Relaxed surfaces of SrZr4C3N2 (R-3m)

Miller indices refer to the conventional cell with roughly a = 3.3 Å, c = 42.3 Å. A slab's termination, or an adsorbate's site, needn't be the most stable one. Unless it was free, the lattice is the bulk crystal's, which may come from another functional.

A (0001) slab (6 C, 4 N, 2 Sr and 8 Zr atoms), relaxed in r2SCAN:
20
Lattice="3.3434 0 0 0 5.7909 0 0 0 29.5099" pbc="T T F"
Sr 0 0.094 7.931
N 1.672 4.908 9.435
N 0 1.849 9.615
Zr 0 3.783 10.556
Zr 1.672 0.969 10.693
C 1.672 2.911 12.014
C 0 5.773 12.088
Zr 0 1.927 13.4
Zr 1.672 4.817 13.367
C 1.672 0.965 14.755
C 0 3.861 14.755
Zr 0 0.003 16.11
Zr 1.672 2.905 16.143
C 0 1.948 17.422
C 1.672 4.81 17.496
Zr 1.672 0.961 18.817
Zr 0 3.938 18.954
N 0 0.081 19.895
N 1.672 2.813 20.074
Sr 0 1.836 21.579

A (0001) slab (3 C, 2 N, 1 Sr and 4 Zr atoms), relaxed in r2SCAN with the first 4 atoms held:
10
Lattice="3.3434 0 0 -1.6717 2.8955 0 0 0 27.7353" pbc="T T F"
Zr 0 0 11.618
C 0 1.93 12.98
Zr 1.672 0.965 14.343
C 0 0 15.699
N 0 0 8.046
Zr 0 1.93 8.79
C 1.672 0.965 10.419
Zr 0 1.93 17.005
N 1.672 0.965 18.322
Sr 0 0 19.866

A (1 0 -1 10) slab (15 C, 10 N, 5 Sr and 20 Zr atoms), relaxed in r2SCAN:
50
Lattice="3.3434 0 0 0 17.0951 0 0 0 25.3701" pbc="T T F"
Sr 1.672 5.573 7.627
N 0 7.734 7.79
C 0 10.925 7.94
C 0 0.413 8.031
Zr 1.672 9.15 7.976
Zr 1.672 12.512 8.011
C 0 14.214 7.988
Zr 1.672 2.068 8.119
N 0 3.589 8.082
Zr 1.672 15.846 8.06
N 1.672 9.273 10.086
C 1.672 2.073 10.317
Zr 0 3.787 10.312
Sr 0 7.228 10.257
Zr 0 10.827 10.271
C 1.672 12.48 10.265
Zr 0 14.164 10.324
C 1.672 15.816 10.309
Zr 0 0.389 10.363
N 1.672 5.269 10.423
N 0 10.934 12.501
Zr 1.672 12.457 12.645
C 0 0.374 12.685
Zr 1.672 2.053 12.686
C 0 3.714 12.703
Zr 1.672 5.386 12.725
Sr 1.672 8.921 12.685
C 0 14.129 12.667
Zr 1.672 15.79 12.684
N 0 6.909 12.869
N 1.672 12.574 14.947
Zr 0 0.358 15.007
Zr 0 3.679 15.046
C 1.672 2.027 15.061
C 1.672 5.363 15.105
Zr 0 7.015 15.099
Sr 0 10.615 15.113
Zr 0 14.056 15.058
C 1.672 15.77 15.053
N 1.672 8.57 15.284
C 0 0.335 17.339
Zr 1.672 1.997 17.31
N 0 14.254 17.288
Zr 1.672 15.775 17.251
C 0 3.628 17.383
Zr 1.672 5.331 17.359
C 0 6.918 17.43
Zr 1.672 8.693 17.394
N 0 10.109 17.58
Sr 1.672 12.27 17.743

A (10-17) slab (24 C, 16 N, 8 Sr and 32 Zr atoms), relaxed in r2SCAN:
80
Lattice="6.6868 0 0 -1.6717 15.644 0 0 0 25.8461" pbc="T T F"
Sr 0 0.875 6.752
N 1.575 2.326 7.769
N 5.112 2.328 7.765
Zr 3.343 3.519 8.257
Zr 0 3.654 8.342
C 1.684 5.293 8.578
C 5.002 5.293 8.585
Zr 0 6.824 8.889
Zr 3.344 6.797 8.876
C 1.67 8.472 9.111
C 5.017 8.475 9.102
Zr 3.343 10.049 9.405
Zr 0 10.057 9.4
C 1.671 11.689 9.619
C 5.016 11.68 9.633
Sr 1.688 1.115 10.037
Sr 4.998 1.114 10.037
Zr 0.005 13.297 9.964
Zr 3.338 13.295 9.961
N 5.014 14.784 10.086
N 1.673 14.753 10.198
N 3.343 3.229 10.348
N 0 3.27 10.426
Zr 1.675 4.751 10.848
Zr 5.011 4.751 10.846
C 0 6.4 11.099
C 3.343 6.388 11.115
Zr 1.671 8.042 11.394
Zr 5.016 8.042 11.396
C 0.001 9.683 11.632
C 3.343 9.682 11.626
Zr 1.672 11.316 11.923
Zr 5.015 11.324 11.918
C -0.004 12.985 12.138
C 3.347 12.984 12.141
Zr 1.672 14.668 12.403
Zr 5.015 14.68 12.418
N 1.664 0.484 12.761
N 5.023 0.485 12.757
Sr 0 2.507 12.927
Sr 3.344 2.495 12.919
N 1.679 4.517 13.085
N 5.007 4.517 13.089
Zr 0 5.978 13.444
Zr 3.344 5.965 13.428
C 1.676 7.661 13.708
C 5.011 7.662 13.705
Zr 0 9.33 13.923
Zr 3.344 9.322 13.928
C 1.671 10.963 14.214
C 5.016 10.964 14.22
Zr 0.001 12.604 14.452
Zr 3.343 12.604 14.45
C 1.672 14.246 14.747
C 5.015 14.258 14.732
Zr 1.669 0.251 14.999
Zr 5.019 0.25 15
N 3.343 1.732 15.42
N 0.001 1.773 15.499
N -0.001 5.892 15.648
Sr 1.655 3.887 15.809
Sr 5.032 3.887 15.809
N 3.344 5.862 15.76
Zr 1.667 7.349 15.882
Zr 5.02 7.351 15.885
C 0.001 8.957 16.228
C 3.342 8.965 16.213
Zr 1.672 10.589 16.446
Zr 5.015 10.597 16.441
C 0.001 12.174 16.735
C 3.342 12.171 16.744
Zr 1.672 13.822 16.957
Zr 5.015 13.849 16.971
C -0.013 15.352 17.268
C 3.356 15.353 17.262
Zr 3.343 1.348 17.504
Zr 0.001 1.483 17.589
N 1.769 2.676 18.077
N 4.918 2.674 18.081
Sr 3.344 4.127 19.094
